Relaxed structures from a DFT study of BH3 adsorbed on β-Si3N4(0001) with 6.0 NH2 and 6.0 NH per nm²

They can include metastable forms and reference structures, such as a clean host or a free molecule. Learned potentials proposed many of the starting structures, and made any amorphous part.

A slab (BH48N69Si45), relaxed in r2SCAN+rVV10 with the first 60 atoms held:
163
Lattice="13.1581 0 0 -6.5791 11.3953 0 0 0 26" pbc="T T F"
H 10.907 0.976 5
H 6.859 1.361 5
H 1.971 1.461 5
H 4.328 4.775 5
H 0.28 5.159 5
H 8.55 5.26 5
H -2.251 8.573 5
H 6.859 8.957 5
H 1.971 9.058 5
H 4.546 1.866 5.36
H -0.657 2.727 5.36
H 9.268 3.005 5.359
H -2.033 5.664 5.36
H 5.922 6.525 5.36
H 2.689 6.803 5.359
H 4.546 9.463 5.36
H -0.657 10.323 5.36
H -3.89 10.602 5.359
N 8.772 0 6.197
Si 10.487 0.212 6.197
Si 7.731 1.379 6.197
Si 1.52 2.207 6.197
N -0.203 2.392 6.197
N 4.609 2.426 6.197
N 8.752 2.779 6.197
N 2.193 3.798 6.197
Si 3.908 4.011 6.197
Si 1.152 5.177 6.197
Si 8.099 6.006 6.197
N -1.97 6.225 6.197
N 6.376 6.191 6.197
N 2.173 6.577 6.197
N -4.386 7.597 6.197
Si -2.672 7.809 6.197
Si 7.731 8.975 6.197
Si 1.52 9.804 6.197
N -0.203 9.989 6.197
N 4.609 10.023 6.197
N -4.406 10.375 6.197
N 4.386 0 7.649
N 10.985 1.02 7.649
N 1.97 1.372 7.649
N 6.782 1.406 7.649
Si 5.059 1.591 7.649
Si -1.152 2.42 7.649
Si 9.251 3.586 7.649
N -2.193 3.799 7.649
N 4.406 4.818 7.649
N 0.203 5.205 7.649
N 8.549 5.171 7.649
Si -1.52 5.389 7.649
Si 5.427 6.218 7.649
Si 2.672 7.384 7.649
N 4.386 7.597 7.649
N -2.173 8.617 7.649
N 1.97 8.969 7.649
N 6.782 9.003 7.649
Si 5.059 9.188 7.649
Si -1.152 10.017 7.649
Si -3.908 11.183 7.649
N 8.771 0.001 9.127
Si 10.491 0.203 9.102
Si 7.738 1.391 9.104
Si 1.504 2.206 9.103
N -0.221 2.391 9.096
N 4.621 2.416 9.097
N 8.759 2.793 9.095
N 2.193 3.797 9.119
Si 3.911 3.998 9.093
Si 1.156 5.183 9.102
Si 8.088 6.006 9.102
N -1.962 6.21 9.096
N 6.361 6.191 9.093
N 2.182 6.587 9.1
N -4.386 7.596 9.129
Si -2.664 7.796 9.103
Si 7.741 8.988 9.101
Si 1.506 9.807 9.102
N -0.22 9.987 9.097
N 4.617 10.013 9.094
N -4.397 10.39 9.097
N 4.404 4.813 10.546
Si 5.417 6.216 10.549
N 10.986 1.003 10.556
N 1.952 1.38 10.555
N 6.797 1.414 10.559
Si 5.08 1.587 10.558
Si -1.163 2.407 10.56
Si 9.244 3.599 10.559
N 0.213 5.199 10.553
N 8.527 5.173 10.557
Si -1.504 5.383 10.559
Si 2.669 7.406 10.553
N 4.388 7.604 10.647
N -2.172 8.6 10.558
N 1.961 8.983 10.559
N 6.796 9.012 10.554
Si 5.079 9.19 10.552
Si -1.169 10.005 10.557
Si -3.916 11.204 10.561
N 4.384 0.003 10.653
N 10.962 3.797 10.653
N -0.16 2.4 11.942
N 4.586 2.469 11.94
N 8.744 2.727 11.94
N 6.414 6.221 11.943
N -2.008 6.254 11.942
N 2.156 6.529 11.927
N -0.164 10.007 11.941
N 4.566 10.056 11.936
N -4.419 10.331 11.94
Si 10.477 0.234 12.023
Si 7.716 1.364 12.032
Si 1.535 2.199 12.031
Si 3.867 4.005 11.973
Si 1.134 5.161 12.024
Si 8.117 6.004 12.022
Si -2.683 7.824 12.023
Si 7.726 8.962 12.018
Si 1.529 9.816 12.016
N 2.185 3.801 12.133
N 8.774 0.001 12.18
N 8.768 7.594 12.177
H 9.492 2.699 12.632
H -0.508 3.05 12.644
H -2.409 5.622 12.634
H 6.112 6.946 12.598
H 4.231 9.415 12.648
H -3.681 10.317 12.643
H -0.501 10.69 12.62
H 4.21 1.848 12.655
H 2.459 6.977 12.782
N 10.911 1.123 13.434
N 6.729 1.268 13.439
N 2.112 1.425 13.441
H 5.45 4.962 13.362
N 8.665 5.175 13.431
N -2.261 8.728 13.431
N 6.718 8.878 13.424
N 4.446 4.81 13.473
N 0.187 5.095 13.454
H 4.061 5.75 13.533
N 2.024 8.967 13.46
H 11.885 1.32 13.607
H 8.346 4.227 13.576
H -0.497 5.812 13.64
H -1.292 8.964 13.58
H 6.105 9.662 13.598
H 1.818 0.499 13.701
H 6.065 1.994 13.67
H 1.381 8.262 13.798
H 2.369 2.01 14.224
H 2.238 9.595 14.224
H 7.204 0.946 14.271
H 10.422 0.874 14.282
H 0.686 4.802 14.284
H 8.603 5.711 14.286
H -2.71 8.432 14.286
H 7.21 8.615 14.267
H 4.526 2.901 14.775
B 4.123 4.045 14.877
H 2.916 4.074 15.039
H 4.71 4.651 15.748

A slab (BH48N69Si45), relaxed in r2SCAN+rVV10 with the first 60 atoms held:
163
Lattice="13.1581 0 0 -6.5791 11.3953 0 0 0 26" pbc="T T F"
H 10.907 0.976 5
H 6.859 1.361 5
H 1.971 1.461 5
H 4.328 4.775 5
H 0.28 5.159 5
H 8.55 5.26 5
H -2.251 8.573 5
H 6.859 8.957 5
H 1.971 9.058 5
H 4.546 1.866 5.36
H -0.657 2.727 5.36
H 9.268 3.005 5.359
H -2.033 5.664 5.36
H 5.922 6.525 5.36
H 2.689 6.803 5.359
H 4.546 9.463 5.36
H -0.657 10.323 5.36
H -3.89 10.602 5.359
N 8.772 0 6.197
Si 10.487 0.212 6.197
Si 7.731 1.379 6.197
Si 1.52 2.207 6.197
N -0.203 2.392 6.197
N 4.609 2.426 6.197
N 8.752 2.779 6.197
N 2.193 3.798 6.197
Si 3.908 4.011 6.197
Si 1.152 5.177 6.197
Si 8.099 6.006 6.197
N -1.97 6.225 6.197
N 6.376 6.191 6.197
N 2.173 6.577 6.197
N -4.386 7.597 6.197
Si -2.672 7.809 6.197
Si 7.731 8.975 6.197
Si 1.52 9.804 6.197
N -0.203 9.989 6.197
N 4.609 10.023 6.197
N -4.406 10.375 6.197
N 4.386 0 7.649
N 10.985 1.02 7.649
N 1.97 1.372 7.649
N 6.782 1.406 7.649
Si 5.059 1.591 7.649
Si -1.152 2.42 7.649
Si 9.251 3.586 7.649
N -2.193 3.799 7.649
N 4.406 4.818 7.649
N 0.203 5.205 7.649
N 8.549 5.171 7.649
Si -1.52 5.389 7.649
Si 5.427 6.218 7.649
Si 2.672 7.384 7.649
N 4.386 7.597 7.649
N -2.173 8.617 7.649
N 1.97 8.969 7.649
N 6.782 9.003 7.649
Si 5.059 9.188 7.649
Si -1.152 10.017 7.649
Si -3.908 11.183 7.649
N 8.771 0.001 9.127
Si 10.491 0.203 9.102
Si 7.738 1.39 9.103
Si 1.504 2.206 9.103
N -0.221 2.391 9.095
N 4.621 2.416 9.097
N 8.759 2.792 9.095
N 2.194 3.797 9.119
Si 3.911 3.998 9.093
Si 1.156 5.183 9.102
Si 8.087 6.006 9.102
N -1.962 6.21 9.096
N 6.361 6.191 9.093
N 2.182 6.587 9.1
N -4.386 7.596 9.129
Si -2.664 7.796 9.103
Si 7.741 8.988 9.101
Si 1.506 9.807 9.102
N -0.22 9.987 9.097
N 4.617 10.012 9.094
N -4.397 10.39 9.096
N 4.404 4.813 10.546
Si 5.417 6.215 10.549
N 10.986 1.002 10.556
N 1.952 1.38 10.555
N 6.797 1.413 10.558
Si 5.08 1.586 10.558
Si -1.163 2.407 10.56
Si 9.244 3.599 10.559
N 0.213 5.198 10.552
N 8.527 5.173 10.557
Si -1.504 5.383 10.559
Si 2.668 7.406 10.553
N 4.388 7.604 10.647
N -2.172 8.599 10.557
N 1.961 8.983 10.559
N 6.796 9.012 10.554
Si 5.079 9.19 10.552
Si -1.169 10.005 10.557
Si -3.916 11.204 10.561
N 4.385 0.003 10.653
N 10.962 3.796 10.653
N -0.16 2.4 11.941
N 4.586 2.468 11.94
N 8.743 2.727 11.941
N 6.414 6.221 11.943
N -2.008 6.254 11.942
N 2.155 6.529 11.927
N -0.164 10.007 11.941
N 4.566 10.055 11.935
N -4.419 10.331 11.94
Si 10.477 0.233 12.023
Si 7.716 1.364 12.031
Si 1.536 2.199 12.031
Si 3.867 4.003 11.973
Si 1.134 5.16 12.024
Si 8.117 6.004 12.021
Si -2.683 7.824 12.023
Si 7.726 8.963 12.018
Si 1.529 9.816 12.016
N 2.185 3.8 12.133
N 8.774 0.001 12.18
N 8.768 7.594 12.177
H 9.491 2.699 12.632
H -0.508 3.05 12.644
H -2.408 5.622 12.634
H 6.112 6.945 12.598
H 4.231 9.414 12.648
H -3.682 10.317 12.643
H -0.5 10.691 12.62
H 4.21 1.846 12.655
H 2.46 6.975 12.782
N 10.912 1.123 13.434
N 6.73 1.266 13.439
N 2.11 1.424 13.441
H 5.451 4.959 13.36
N 8.665 5.175 13.432
N -2.261 8.727 13.431
N 6.718 8.879 13.424
N 4.447 4.807 13.473
N 0.188 5.093 13.454
H 4.062 5.746 13.535
N 2.023 8.967 13.46
H 11.886 1.32 13.607
H 8.347 4.228 13.576
H -0.497 5.808 13.643
H -1.292 8.964 13.581
H 6.105 9.663 13.597
H 1.816 0.497 13.699
H 6.067 1.993 13.672
H 1.381 8.26 13.795
H 2.372 2.006 14.225
H 2.235 9.593 14.225
H 7.206 0.944 14.27
H 10.422 0.875 14.282
H 0.687 4.796 14.283
H 8.601 5.712 14.285
H -2.71 8.432 14.286
H 7.21 8.617 14.268
H 4.532 2.895 14.772
B 4.127 4.038 14.876
H 2.92 4.064 15.04
H 4.714 4.643 15.748
